Relaxed structures from a DFT study of an adlayer of NH2 on Sc/Si-terminated ScSi(010) (axes c < a < b)

They can include metastable forms and reference structures, such as a clean host or a free molecule. Learned potentials proposed many of the starting structures, and made any amorphous part.

A slab (H24N12Sc32Si32), relaxed in rev-vdW-DF2 with the first 32 atoms held:
100
Lattice="10.8048 0 0 -0.896 10.7675 0 0 0 25" pbc="T T F"
Sc 0.619 0.673 6
Sc 6.022 0.673 6
Sc 3.096 3.365 6
Sc 8.499 3.365 6
Sc 0.171 6.057 6
Sc 5.574 6.057 6
Sc 2.648 8.749 6
Sc 8.051 8.749 6
Si 3.321 0.673 6.562
Si 8.723 0.673 6.562
Si 0.395 3.365 6.562
Si 5.798 3.365 6.562
Si 2.873 6.057 6.562
Si 8.275 6.057 6.562
Si -0.053 8.749 6.562
Si 5.35 8.749 6.562
Si 4.559 2.019 8.182
Si 9.961 2.019 8.182
Si 1.634 4.711 8.182
Si 7.036 4.711 8.182
Si 4.111 7.403 8.182
Si 9.514 7.403 8.182
Si 1.186 10.095 8.182
Si 6.588 10.095 8.182
Sc 1.858 2.019 8.744
Sc 7.26 2.019 8.744
Sc 4.335 4.711 8.744
Sc 9.738 4.711 8.744
Sc 1.41 7.403 8.744
Sc 6.812 7.403 8.744
Sc 3.887 10.095 8.744
Sc 9.289 10.095 8.744
Sc 4.523 1.994 10.965
Sc 9.918 2.042 10.985
Sc 1.627 4.706 10.981
Sc 7.012 4.713 10.965
Sc 4.157 7.366 10.983
Sc 9.557 7.443 10.98
Sc 1.189 10.083 10.97
Sc 6.605 10.098 10.979
Si 3.893 10.073 11.376
Si 9.306 10.134 11.388
Si 1.812 1.999 11.46
Si 7.214 2.024 11.543
Si 4.326 4.668 11.495
Si 9.71 4.742 11.473
Si 1.465 7.412 11.498
Si 6.853 7.4 11.576
Si 5.951 0.547 12.99
Si 0.534 0.695 13.018
Si 2.981 3.337 13
Si 8.409 3.474 13.003
Si 0.227 6.037 12.962
Si 5.594 5.96 13.024
Si 2.847 8.729 12.988
Si 8.165 8.874 12.988
Sc 3.235 0.596 13.9
Sc 0.259 8.668 14.224
Sc 8.494 0.894 14.332
Sc 5.49 3.129 14.288
Sc 0.127 3.516 14.344
Sc 8.52 6.327 14.257
Sc 5.621 8.586 14.293
Sc 3.076 5.919 14.71
N 4.307 1.638 15.492
N 7.153 2.323 15.472
N 6.9 7.079 15.469
N 1.427 7.174 15.462
N 1.251 10.212 15.482
N 10.074 1.828 15.611
N 9.57 4.87 15.578
N 9.537 7.958 15.56
N 6.587 10.128 15.633
N 1.726 4.297 15.672
N 4.613 4.608 15.73
H 6.141 6.431 15.672
H 0.671 6.523 15.681
N 4.159 7.713 15.689
H 8.803 8.65 15.725
H 0.016 1.162 15.831
H 7.772 3.088 15.75
H 2.314 3.482 15.874
H 3.423 8.393 15.891
H 1.51 0.045 16.016
H 4.892 0.947 15.977
H 8.89 4.33 16.129
H 3.676 2 16.218
H 5.426 5.054 16.171
H 1.899 9.841 16.189
H 5.881 10.595 16.216
H 6.801 1.915 16.347
H 10.102 5.373 16.303
H 7.204 9.671 16.318
H 7.207 7.468 16.368
H 1.667 7.629 16.353
H 9.714 2.157 16.517
H 4.17 4.101 16.506
H 9.86 7.647 16.485
H 1.366 4.606 16.586
H 4.582 7.477 16.597

A slab (H24N12Sc32Si32), relaxed in rev-vdW-DF2 with the first 32 atoms held:
100
Lattice="10.8048 0 0 -0.896 10.7675 0 0 0 25" pbc="T T F"
Sc 0.619 0.673 6
Sc 6.022 0.673 6
Sc 3.096 3.365 6
Sc 8.499 3.365 6
Sc 0.171 6.057 6
Sc 5.574 6.057 6
Sc 2.648 8.749 6
Sc 8.051 8.749 6
Si 3.321 0.673 6.562
Si 8.723 0.673 6.562
Si 0.395 3.365 6.562
Si 5.798 3.365 6.562
Si 2.873 6.057 6.562
Si 8.275 6.057 6.562
Si -0.053 8.749 6.562
Si 5.35 8.749 6.562
Si 4.559 2.019 8.182
Si 9.961 2.019 8.182
Si 1.634 4.711 8.182
Si 7.036 4.711 8.182
Si 4.111 7.403 8.182
Si 9.514 7.403 8.182
Si 1.186 10.095 8.182
Si 6.588 10.095 8.182
Sc 1.858 2.019 8.744
Sc 7.26 2.019 8.744
Sc 4.335 4.711 8.744
Sc 9.738 4.711 8.744
Sc 1.41 7.403 8.744
Sc 6.812 7.403 8.744
Sc 3.887 10.095 8.744
Sc 9.289 10.095 8.744
Sc 9.545 7.414 10.946
Sc 4.557 2.024 10.981
Sc 9.938 2.02 10.986
Sc 1.601 4.747 10.994
Sc 6.993 4.667 10.964
Sc 4.12 7.386 10.985
Sc 1.225 10.117 10.965
Sc 6.631 10.082 10.984
Si 1.851 2.047 11.395
Si 7.244 1.987 11.409
Si 4.297 4.693 11.494
Si 1.421 7.445 11.489
Si 6.83 7.365 11.491
Si 3.934 10.104 11.457
Si 9.343 10.102 11.501
Si 9.69 4.71 11.566
Si 6.094 0.639 13.028
Si 0.672 0.788 12.984
Si 8.348 3.275 13.022
Si 2.941 3.379 13.001
Si 5.548 6.015 13
Si 0.166 6.132 13.004
Si 2.785 8.75 12.995
Si 8.136 8.7 12.962
Sc 3.365 0.689 13.886
Sc 8.238 6.046 13.933
Sc 0.063 3.548 14.319
Sc 5.61 8.558 14.335
Sc 0.23 8.934 14.253
Sc 8.934 0.451 14.362
Sc 5.513 3.325 14.457
Sc 2.762 6.111 14.706
N 9.386 4.887 15.372
N 9.372 9.746 15.448
N 4.276 1.816 15.521
N 7.062 7.179 15.451
N 1.417 10.347 15.474
N 4.372 4.851 15.612
N 1.111 7.395 15.599
N 6.457 10.242 15.612
N 10.021 1.945 15.65
N 1.535 4.447 15.7
N 4.049 7.746 15.688
H 8.75 8.977 15.707
H 6.604 0.14 15.833
H 8.597 4.378 15.822
H 0.352 6.75 15.841
H 5.117 5.481 15.922
H 3.427 8.523 15.932
H 1.769 0.258 16.021
N 6.868 3.289 16.041
H 2.189 3.709 15.979
H 6.612 6.448 16.02
H 3.542 2.212 16.121
H 7.591 2.565 16.093
H 9.826 5.442 16.118
H 7.629 7.691 16.14
H 2.095 9.962 16.143
H 4.869 1.28 16.165
H -0.045 1.447 16.16
H 9.732 10.128 16.332
H 9.507 2.459 16.377
H 4.043 4.393 16.472
H 1.402 7.83 16.484
H 6.818 9.914 16.519
H 1.09 4.757 16.574
H 4.458 7.434 16.579
H 6.471 3.365 16.985

A slab (H26N13Sc32Si32), relaxed in rev-vdW-DF2 with the first 32 atoms held:
103
Lattice="10.8048 0 0 -0.896 10.7675 0 0 0 25" pbc="T T F"
Sc 0.619 0.673 6
Sc 6.022 0.673 6
Sc 3.096 3.365 6
Sc 8.499 3.365 6
Sc 0.171 6.057 6
Sc 5.574 6.057 6
Sc 2.648 8.749 6
Sc 8.051 8.749 6
Si 3.321 0.673 6.562
Si 8.723 0.673 6.562
Si 0.395 3.365 6.562
Si 5.798 3.365 6.562
Si 2.873 6.057 6.562
Si 8.275 6.057 6.562
Si -0.053 8.749 6.562
Si 5.35 8.749 6.562
Si 4.559 2.019 8.182
Si 9.961 2.019 8.182
Si 1.634 4.711 8.182
Si 7.036 4.711 8.182
Si 4.111 7.403 8.182
Si 9.514 7.403 8.182
Si 1.186 10.095 8.182
Si 6.588 10.095 8.182
Sc 1.858 2.019 8.744
Sc 7.26 2.019 8.744
Sc 4.335 4.711 8.744
Sc 9.738 4.711 8.744
Sc 1.41 7.403 8.744
Sc 6.812 7.403 8.744
Sc 3.887 10.095 8.744
Sc 9.289 10.095 8.744
Sc 1.608 4.681 10.942
Sc 4.546 1.994 10.968
Sc 9.954 2.011 10.989
Sc 6.999 4.718 10.973
Sc 4.101 7.368 10.977
Sc 9.502 7.416 10.963
Sc 1.235 10.032 10.968
Sc 6.609 10.144 10.978
Si 1.838 1.976 11.38
Si 7.204 2.045 11.431
Si 1.405 7.347 11.43
Si 9.345 10.125 11.441
Si 4.298 4.693 11.515
Si 9.7 4.736 11.454
Si 6.768 7.41 11.525
Si 3.915 10.061 11.601
Si 3.017 3.247 12.947
Si 8.114 8.796 12.901
Si 0.836 0.584 12.984
Si 6.056 0.796 13.045
Si 8.482 3.409 12.985
Si 0.137 6.063 12.974
Si 2.662 8.556 13.011
Si 5.535 5.999 13.069
Sc 0.369 3.211 13.825
Sc 3.454 0.319 14.238
Sc 9.021 0.535 14.193
Sc 8.137 6.459 14.185
Sc 5.592 8.972 14.2
Sc 2.604 5.782 14.342
N 8.536 4.339 14.595
Sc 5.153 3.277 14.672
Sc 0.164 8.527 14.749
H 9.407 4.25 15.139
H 7.788 3.914 15.258
N 10.085 2.028 15.431
N 3.957 9.687 15.416
N 9.282 9.816 15.422
N 1.283 4.337 15.469
N 6.675 7.508 15.512
N 6.597 10.596 15.539
H 3.269 8.971 15.641
H 8.515 9.171 15.62
H 6.702 0.454 15.711
N 3.902 1.88 15.742
N 4.132 4.925 15.722
N 9.609 7.025 15.73
N 1.195 10.21 15.748
N 1.721 7.228 15.795
H 5.997 6.842 15.895
H 1.408 0.151 16.026
H -0.022 1.575 16.033
H 2.97 2.199 16.025
H 4.812 5.63 16.018
H 10.14 6.189 15.989
H 9.485 2.542 16.087
N 6.647 3.076 16.145
H 1.817 3.698 16.07
H 0.617 4.774 16.118
H 2.482 7.713 16.283
H 7.075 7.972 16.34
H 4.25 10.109 16.306
H 9.503 10.258 16.324
H 7.201 2.248 16.381
H 6.91 10.255 16.458
H 4.356 1.546 16.6
H 3.682 4.595 16.585
H 1.27 6.699 16.551
H 9.212 7.378 16.609
H 1.727 9.991 16.596
H 6.441 3.556 17.029

A slab (H26N13Sc32Si32), relaxed in rev-vdW-DF2 with the first 32 atoms held:
103
Lattice="10.8048 0 0 -0.896 10.7675 0 0 0 25" pbc="T T F"
Sc 0.619 0.673 6
Sc 6.022 0.673 6
Sc 3.096 3.365 6
Sc 8.499 3.365 6
Sc 0.171 6.057 6
Sc 5.574 6.057 6
Sc 2.648 8.749 6
Sc 8.051 8.749 6
Si 3.321 0.673 6.562
Si 8.723 0.673 6.562
Si 0.395 3.365 6.562
Si 5.798 3.365 6.562
Si 2.873 6.057 6.562
Si 8.275 6.057 6.562
Si -0.053 8.749 6.562
Si 5.35 8.749 6.562
Si 4.559 2.019 8.182
Si 9.961 2.019 8.182
Si 1.634 4.711 8.182
Si 7.036 4.711 8.182
Si 4.111 7.403 8.182
Si 9.514 7.403 8.182
Si 1.186 10.095 8.182
Si 6.588 10.095 8.182
Sc 1.858 2.019 8.744
Sc 7.26 2.019 8.744
Sc 4.335 4.711 8.744
Sc 9.738 4.711 8.744
Sc 1.41 7.403 8.744
Sc 6.812 7.403 8.744
Sc 3.887 10.095 8.744
Sc 9.289 10.095 8.744
Sc 4.55 1.994 10.96
Sc 9.928 2.046 10.99
Sc 1.62 4.727 10.986
Sc 7.012 4.688 10.97
Sc 4.133 7.369 10.977
Sc 9.549 7.447 10.999
Sc 1.182 10.091 10.986
Sc 6.608 10.089 10.991
Si 1.852 2.034 11.39
Si 3.894 10.071 11.427
Si 7.223 2.005 11.491
Si 4.321 4.666 11.461
Si 9.701 4.736 11.54
Si 1.453 7.416 11.461
Si 6.835 7.377 11.527
Si 9.306 10.143 11.483
Si 6.006 0.571 13.005
Si 0.627 0.83 12.979
Si 3.011 3.337 12.978
Si 8.377 3.379 13.02
Si 5.56 5.954 12.986
Si 0.235 6.095 12.975
Si 2.772 8.711 12.993
Si 8.085 8.812 12.985
Sc 3.268 0.594 13.886
Sc 8.424 6.306 14.172
Sc 5.537 3.118 14.349
Sc 0.171 3.509 14.275
Sc 5.55 8.573 14.269
Sc 0.099 8.73 14.5
Sc 8.599 0.875 14.678
Sc 3.031 5.921 14.732
N 9.417 10.29 15.21
H 0.212 0.258 15.296
N 9.495 4.828 15.362
N 6.79 6.998 15.408
N 4.277 1.669 15.494
H 6 6.369 15.53
N 1.457 10.158 15.546
N 1.386 7.15 15.55
N 7.099 2.291 15.679
H 8.76 4.216 15.724
N 1.713 4.302 15.666
N 4.595 4.603 15.74
H 0.651 6.46 15.717
N 9.444 7.633 15.66
N 4.123 7.682 15.701
N 6.445 10.078 15.696
N 10.075 2.159 15.834
H 2.268 3.467 15.886
H 3.361 8.318 15.941
H 4.809 0.975 16.034
H 8.697 8.255 15.963
H 2.268 9.754 16.028
H 7.622 3.055 16.12
H 3.606 2.054 16.169
H 5.377 5.051 16.233
H 9.946 5.219 16.199
H 9.227 10.009 16.183
H 5.661 10.507 16.204
H 7.044 7.336 16.345
H 1.02 10.759 16.256
H -0.058 1.592 16.359
H 6.963 9.567 16.424
H 6.634 1.835 16.474
H 9.693 2.794 16.541
H 4.119 4.083 16.486
H 9.734 7.118 16.497
H 1.611 7.532 16.479
H 1.315 4.601 16.567
H 4.574 7.44 16.592

A slab (H26N13Sc32Si32), relaxed in rev-vdW-DF2 with the first 32 atoms held:
103
Lattice="10.8048 0 0 -0.896 10.7675 0 0 0 25" pbc="T T F"
Sc 0.619 0.673 6
Sc 6.022 0.673 6
Sc 3.096 3.365 6
Sc 8.499 3.365 6
Sc 0.171 6.057 6
Sc 5.574 6.057 6
Sc 2.648 8.749 6
Sc 8.051 8.749 6
Si 3.321 0.673 6.562
Si 8.723 0.673 6.562
Si 0.395 3.365 6.562
Si 5.798 3.365 6.562
Si 2.873 6.057 6.562
Si 8.275 6.057 6.562
Si -0.053 8.749 6.562
Si 5.35 8.749 6.562
Si 4.559 2.019 8.182
Si 9.961 2.019 8.182
Si 1.634 4.711 8.182
Si 7.036 4.711 8.182
Si 4.111 7.403 8.182
Si 9.514 7.403 8.182
Si 1.186 10.095 8.182
Si 6.588 10.095 8.182
Sc 1.858 2.019 8.744
Sc 7.26 2.019 8.744
Sc 4.335 4.711 8.744
Sc 9.738 4.711 8.744
Sc 1.41 7.403 8.744
Sc 6.812 7.403 8.744
Sc 3.887 10.095 8.744
Sc 9.289 10.095 8.744
Sc 4.552 2.013 10.991
Sc 9.957 2.028 10.992
Sc 1.592 4.7 10.988
Sc 6.995 4.71 10.998
Sc 4.117 7.379 10.986
Sc 9.523 7.418 10.981
Sc 1.232 10.088 10.994
Sc 6.631 10.114 10.979
Si 1.855 2.018 11.349
Si 7.249 2.015 11.33
Si 1.42 7.386 11.418
Si 6.801 7.404 11.503
Si 9.361 10.141 11.485
Si 4.299 4.707 11.575
Si 9.675 4.706 11.572
Si 3.933 10.078 11.572
Si 8.13 8.768 12.918
Si 0.788 0.743 13
Si 6.127 0.791 12.994
Si 2.965 3.262 12.99
Si 8.282 3.28 12.989
Si 0.167 6.127 12.983
Si 2.686 8.607 12.988
Si 5.578 6.077 13.071
Sc 3.528 0.447 14.21
Sc 8.96 0.637 14.199
Sc 0.013 3.469 14.226
Sc 8.374 6.381 14.317
Sc 5.655 8.936 14.254
Sc 2.65 5.775 14.352
Sc 5.458 3.354 14.524
Sc 0.299 8.684 14.69
N 9.206 4.64 15.276
N 9.345 9.93 15.255
H 8.627 9.225 15.428
N 3.989 9.74 15.359
H 8.362 4.075 15.527
N 6.8 7.481 15.537
N 4.148 1.95 15.648
N 10.025 1.982 15.626
N 1.418 4.375 15.622
N 4.292 4.943 15.592
H 3.214 9.12 15.583
N 6.627 10.549 15.566
N 1.866 7.318 15.739
N 1.265 10.368 15.737
H 6.771 0.435 15.804
N 9.801 7.32 15.783
H 4.917 5.703 15.871
H 1.479 0.32 15.982
H 3.291 2.376 16.015
H 2.01 3.65 16.04
H 6.223 6.753 15.971
N 6.795 3.154 16.106
H 2.736 7.701 16.132
H -0.079 1.472 16.171
H 9.615 4.878 16.189
H -0.475 6.532 16.158
H 4.271 10.185 16.241
H 9.552 10.332 16.178
H 7.402 2.352 16.293
H 9.47 2.502 16.313
H 7.209 7.98 16.338
H 0.972 4.83 16.428
H 4.666 1.631 16.474
H 3.918 4.553 16.466
H 7.025 10.23 16.459
H 1.415 6.9 16.563
H 9.366 7.766 16.598
H 1.781 10.165 16.6
H 6.495 3.512 17.021

A slab (H26N13Sc32Si32), relaxed in rev-vdW-DF2 with the first 32 atoms held:
103
Lattice="10.8048 0 0 -0.896 10.7675 0 0 0 25" pbc="T T F"
Sc 0.619 0.673 6
Sc 6.022 0.673 6
Sc 3.096 3.365 6
Sc 8.499 3.365 6
Sc 0.171 6.057 6
Sc 5.574 6.057 6
Sc 2.648 8.749 6
Sc 8.051 8.749 6
Si 3.321 0.673 6.562
Si 8.723 0.673 6.562
Si 0.395 3.365 6.562
Si 5.798 3.365 6.562
Si 2.873 6.057 6.562
Si 8.275 6.057 6.562
Si -0.053 8.749 6.562
Si 5.35 8.749 6.562
Si 4.559 2.019 8.182
Si 9.961 2.019 8.182
Si 1.634 4.711 8.182
Si 7.036 4.711 8.182
Si 4.111 7.403 8.182
Si 9.514 7.403 8.182
Si 1.186 10.095 8.182
Si 6.588 10.095 8.182
Sc 1.858 2.019 8.744
Sc 7.26 2.019 8.744
Sc 4.335 4.711 8.744
Sc 9.738 4.711 8.744
Sc 1.41 7.403 8.744
Sc 6.812 7.403 8.744
Sc 3.887 10.095 8.744
Sc 9.289 10.095 8.744
Sc 9.539 7.409 10.939
Sc 4.532 2.022 11.026
Sc 9.918 2.028 10.971
Sc 1.64 4.737 11.032
Sc 7.011 4.682 10.96
Sc 4.12 7.379 10.992
Sc 1.206 10.098 10.967
Sc 6.605 10.088 10.977
Si 1.822 2.034 11.441
Si 4.35 4.71 11.444
Si 3.903 10.09 11.399
Si 9.297 10.059 11.392
Si 7.235 2.014 11.54
Si 9.717 4.739 11.466
Si 1.425 7.438 11.537
Si 6.841 7.382 11.524
Si 0.495 0.683 12.872
Si 6.047 0.518 13.002
Si 8.516 3.4 13.011
Si 5.563 6.004 13.002
Si 0.123 6.104 13.001
Si 2.78 8.787 13.012
Si 8.133 8.772 12.984
Si 2.889 3.371 13.104
Sc 3.364 0.713 13.88
Sc 8.266 6.076 13.954
Sc 5.625 3.182 14.193
Sc 5.599 8.579 14.309
Sc 0.116 9.098 14.265
H 1.315 1.692 14.534
N 1.936 2.53 14.58
Sc 2.878 6.173 14.638
Sc 8.788 0.723 14.672
Sc 0.064 3.87 14.692
N 7.292 2.361 15.432
N 4.53 4.7 15.442
N 7.052 7.21 15.417
N 1.125 7.541 15.42
N 4.525 1.716 15.472
H 2.383 2.573 15.497
N 1.409 10.411 15.501
H 7.939 3.127 15.626
H 0.396 6.851 15.62
N 9.319 9.896 15.574
N 9.319 5.151 15.707
N 4.104 7.691 15.732
N 6.408 10.14 15.712
H 5.247 5.362 15.76
H 8.689 9.134 15.832
H 5.165 1.028 15.876
N 10.113 2.111 15.879
N 1.593 4.871 15.984
H 6.559 6.547 16.03
H 7.674 7.71 16.067
H 3.49 8.445 16.057
H 2.107 9.912 16.062
H 5.621 10.694 16.064
H 1.836 0.262 16.174
H 0.1 1.608 16.294
H 4.018 2.088 16.286
H 6.92 2.063 16.344
H 4.194 4.253 16.307
H 8.642 4.687 16.328
H 9.698 5.897 16.306
H 1.408 7.924 16.332
H 2.129 4.169 16.505
H 9.719 10.229 16.461
H 4.578 7.345 16.577
H 6.795 9.687 16.551
H 9.57 2.44 16.687
H 1.196 5.471 16.714

A slab (H28N14Sc32Si32), relaxed in rev-vdW-DF2 with the first 32 atoms held:
106
Lattice="10.8048 0 0 -0.896 10.7675 0 0 0 25" pbc="T T F"
Sc 0.619 0.673 6
Sc 6.022 0.673 6
Sc 3.096 3.365 6
Sc 8.499 3.365 6
Sc 0.171 6.057 6
Sc 5.574 6.057 6
Sc 2.648 8.749 6
Sc 8.051 8.749 6
Si 3.321 0.673 6.562
Si 8.723 0.673 6.562
Si 0.395 3.365 6.562
Si 5.798 3.365 6.562
Si 2.873 6.057 6.562
Si 8.275 6.057 6.562
Si -0.053 8.749 6.562
Si 5.35 8.749 6.562
Si 4.559 2.019 8.182
Si 9.961 2.019 8.182
Si 1.634 4.711 8.182
Si 7.036 4.711 8.182
Si 4.111 7.403 8.182
Si 9.514 7.403 8.182
Si 1.186 10.095 8.182
Si 6.588 10.095 8.182
Sc 1.858 2.019 8.744
Sc 7.26 2.019 8.744
Sc 4.335 4.711 8.744
Sc 9.738 4.711 8.744
Sc 1.41 7.403 8.744
Sc 6.812 7.403 8.744
Sc 3.887 10.095 8.744
Sc 9.289 10.095 8.744
Sc 7.01 4.715 10.947
Sc 4.545 2.002 10.954
Sc 9.94 2.033 10.966
Sc 1.64 4.701 10.971
Sc 4.119 7.379 11.022
Sc 9.528 7.444 10.969
Sc 6.613 10.088 10.97
Sc 1.201 10.069 11.059
Si 1.856 2.01 11.412
Si 7.254 2.062 11.389
Si 9.671 4.697 11.45
Si 1.433 7.369 11.414
Si 6.83 7.383 11.472
Si 3.924 10.074 11.45
Si 9.299 10.127 11.548
Si 4.344 4.678 11.566
Si 6.136 0.693 12.878
Si 0.138 6.018 12.851
Si 0.559 0.883 13.009
Si 3.018 3.313 13.026
Si 8.399 3.377 12.993
Si 7.99 8.751 13.008
Si 5.676 6.01 13.053
Si 2.702 8.664 13.15
Sc 3.234 0.6 13.847
Sc -0.131 9.032 14.186
Sc 5.662 2.977 14.311
Sc 0.204 3.573 14.303
Sc 8.583 6.271 14.293
H 1.238 6.973 14.303
H 4.382 10.252 14.311
N 2.067 7.553 14.536
N 3.79 9.418 14.513
Sc 8.567 0.812 14.724
Sc 3.36 5.657 14.719
Sc 5.747 8.226 14.795
N 9.078 10.025 15.429
N 4.278 1.626 15.476
N 9.434 4.708 15.509
H 1.918 7.945 15.47
H 3.397 9.525 15.452
N 1.19 10.287 15.474
N 10.133 7.438 15.563
H 8.499 9.208 15.627
N 10.231 2.052 15.716
H 8.8 3.93 15.68
N 4.864 4.416 15.749
N 1.707 4.572 15.733
N 7.182 2.229 15.779
H -0.01 6.695 15.802
H 1.543 0.251 15.942
N 7.231 7.048 15.905
N 6.32 10.077 15.873
H 0.147 1.372 15.963
H 3.572 2.159 15.999
H 5.636 5.027 16.024
N 4.287 7.146 16.125
H 4.706 1.014 16.182
H 2.139 3.787 16.242
H 5.462 10.533 16.201
H 7.584 3.033 16.273
H 1.718 9.867 16.252
H 9.514 10.279 16.325
H 9.779 5.013 16.429
H 6.874 6.247 16.437
H 6.668 1.74 16.52
H 1.22 5.098 16.472
H 9.769 7.774 16.463
H 9.934 2.47 16.607
H 4.573 3.931 16.606
H 7.783 7.559 16.605
H 3.63 7.797 16.567
H 6.844 9.874 16.734
H 4.767 6.694 16.907

A slab (H28N14Sc32Si32), relaxed in rev-vdW-DF2 with the first 32 atoms held:
106
Lattice="10.8048 0 0 -0.896 10.7675 0 0 0 25" pbc="T T F"
Sc 0.619 0.673 6
Sc 6.022 0.673 6
Sc 3.096 3.365 6
Sc 8.499 3.365 6
Sc 0.171 6.057 6
Sc 5.574 6.057 6
Sc 2.648 8.749 6
Sc 8.051 8.749 6
Si 3.321 0.673 6.562
Si 8.723 0.673 6.562
Si 0.395 3.365 6.562
Si 5.798 3.365 6.562
Si 2.873 6.057 6.562
Si 8.275 6.057 6.562
Si -0.053 8.749 6.562
Si 5.35 8.749 6.562
Si 4.559 2.019 8.182
Si 9.961 2.019 8.182
Si 1.634 4.711 8.182
Si 7.036 4.711 8.182
Si 4.111 7.403 8.182
Si 9.514 7.403 8.182
Si 1.186 10.095 8.182
Si 6.588 10.095 8.182
Sc 1.858 2.019 8.744
Sc 7.26 2.019 8.744
Sc 4.335 4.711 8.744
Sc 9.738 4.711 8.744
Sc 1.41 7.403 8.744
Sc 6.812 7.403 8.744
Sc 3.887 10.095 8.744
Sc 9.289 10.095 8.744
Sc 7.038 4.659 10.927
Sc 9.499 7.415 10.931
Sc 1.202 10.119 10.925
Sc 9.952 2.055 10.952
Sc 1.613 4.758 10.998
Sc 4.078 7.376 10.969
Sc 6.587 10.095 10.995
Sc 4.569 2.016 11.101
Si 1.864 2.076 11.401
Si 4.305 4.694 11.384
Si 9.718 4.755 11.43
Si 6.841 7.413 11.438
Si 1.355 7.444 11.546
Si 3.898 10.063 11.48
Si 9.271 10.058 11.461
Si 7.303 2.011 11.564
Si 0.603 0.709 12.805
Si 5.636 5.98 12.805
Si 8.566 3.47 13.024
Si -0.015 6.142 13.037
Si 8.042 8.72 13.032
Si 2.628 8.773 13.028
Si 6.079 0.472 13.079
Si 2.951 3.547 13.133
Sc 3.313 0.839 13.836
Sc 5.801 3.192 14.07
Sc 9.098 0.813 14.228
Sc 5.339 8.207 14.178
Sc 0.029 9.192 14.227
H 1.227 1.997 14.273
H 4.36 5.298 14.265
Sc 7.899 5.96 14.396
N 1.858 2.797 14.487
N 3.562 4.676 14.506
Sc 2.193 6.513 14.742
N 4.983 10.285 14.764
Sc -0.095 4.016 14.869
N 7.404 1.938 15.22
H 4.117 10.414 15.306
N 4.464 2.002 15.439
H 2.217 2.682 15.438
H 3.748 4.278 15.43
H 5.741 10.607 15.378
N 9.154 10.044 15.516
N 1.405 10.522 15.463
H 7.947 2.74 15.556
N 6.404 4.657 15.581
N 6.865 7.511 15.639
N 10.206 2.113 15.794
N 3.895 7.438 15.758
N 0.662 7.763 15.752
H 8.743 9.141 15.763
H 5.687 5.319 15.891
H 7.338 8.375 15.916
H 5.062 1.43 16.042
N 9.238 5.18 16.01
H -0.134 7.154 15.958
H 2.023 9.923 16.024
H 0.236 1.635 16.148
H 6.97 1.561 16.075
H 3.881 2.489 16.132
H 1.835 0.353 16.158
N 1.368 5.042 16.204
H 3.571 8.279 16.254
H 6.737 4.212 16.446
H 9.55 10.413 16.389
H 4.324 6.864 16.497
H 6.505 7.112 16.516
H 9.569 2.144 16.599
H 2.055 4.406 16.62
H 8.626 4.627 16.62
H 9.613 5.892 16.647
H 0.911 8.22 16.637
H 0.915 5.501 16.998

A slab (H28N14Sc32Si32), relaxed in rev-vdW-DF2 with the first 32 atoms held:
106
Lattice="10.8048 0 0 -0.896 10.7675 0 0 0 25" pbc="T T F"
Sc 0.619 0.673 6
Sc 6.022 0.673 6
Sc 3.096 3.365 6
Sc 8.499 3.365 6
Sc 0.171 6.057 6
Sc 5.574 6.057 6
Sc 2.648 8.749 6
Sc 8.051 8.749 6
Si 3.321 0.673 6.562
Si 8.723 0.673 6.562
Si 0.395 3.365 6.562
Si 5.798 3.365 6.562
Si 2.873 6.057 6.562
Si 8.275 6.057 6.562
Si -0.053 8.749 6.562
Si 5.35 8.749 6.562
Si 4.559 2.019 8.182
Si 9.961 2.019 8.182
Si 1.634 4.711 8.182
Si 7.036 4.711 8.182
Si 4.111 7.403 8.182
Si 9.514 7.403 8.182
Si 1.186 10.095 8.182
Si 6.588 10.095 8.182
Sc 1.858 2.019 8.744
Sc 7.26 2.019 8.744
Sc 4.335 4.711 8.744
Sc 9.738 4.711 8.744
Sc 1.41 7.403 8.744
Sc 6.812 7.403 8.744
Sc 3.887 10.095 8.744
Sc 9.289 10.095 8.744
Sc 9.516 7.399 10.948
Sc 1.204 10.111 10.944
Sc 9.956 2.041 10.964
Sc 1.635 4.746 11.02
Sc 7.025 4.67 10.985
Sc 4.092 7.413 10.978
Sc 6.597 10.076 10.962
Sc 4.566 2.041 11.062
Si 1.862 2.064 11.399
Si 9.726 4.73 11.427
Si 4.325 4.751 11.431
Si 6.854 7.41 11.401
Si 3.883 10.101 11.402
Si 9.266 10.048 11.472
Si 7.269 1.972 11.598
Si 1.387 7.444 11.599
Si 0.612 0.69 12.81
Si 5.61 6.136 12.876
Si 6.072 0.406 13.03
Si 8.566 3.428 13.02
Si 0.011 6.098 13.03
Si 8.032 8.684 13.022
Si 2.744 8.809 13.046
Si 3.076 3.436 13.148
Sc 3.384 0.729 13.891
Sc 9.063 0.837 14.242
Sc 5.888 2.959 14.214
Sc 0.014 9.136 14.242
H 1.317 1.926 14.277
H 4.55 5.103 14.328
Sc 7.902 5.87 14.409
N 1.94 2.734 14.488
N 3.704 4.54 14.528
Sc 2.36 6.415 14.636
Sc 5.425 8.479 14.592
Sc -0.012 3.969 14.825
N 7.386 1.696 15.314
H 2.311 2.613 15.434
N 4.494 1.807 15.504
H 3.81 4.132 15.461
N 9.161 10.005 15.452
N 1.339 10.476 15.472
N 6.488 4.525 15.603
N 0.812 7.678 15.636
H 6.983 0.82 15.725
H 8.374 9.392 15.671
N 10.217 2.113 15.772
N 3.957 7.226 15.826
N 7.021 7.39 15.752
H 0.052 7.037 15.872
H 5.15 1.183 15.984
N 9.316 5.119 15.969
H 5.759 5.15 15.957
H 2.008 9.937 16.036
H 1.76 0.317 16.15
H 0.221 1.6 16.136
H 7.682 2.269 16.113
N 1.456 4.984 16.126
H 7.777 7.966 16.137
N 5.335 9.834 16.216
H 3.958 2.229 16.273
H 4.41 6.52 16.419
H 9.5 10.371 16.35
H 6.924 4.146 16.452
H 3.677 7.958 16.489
H 1.104 8.117 16.517
H 4.425 10.208 16.508
H 9.588 2.201 16.578
H 2.134 4.356 16.569
H 8.804 4.515 16.622
H 9.648 5.881 16.571
H 6.597 6.957 16.582
H 1.026 5.492 16.901
H 5.781 9.502 17.079
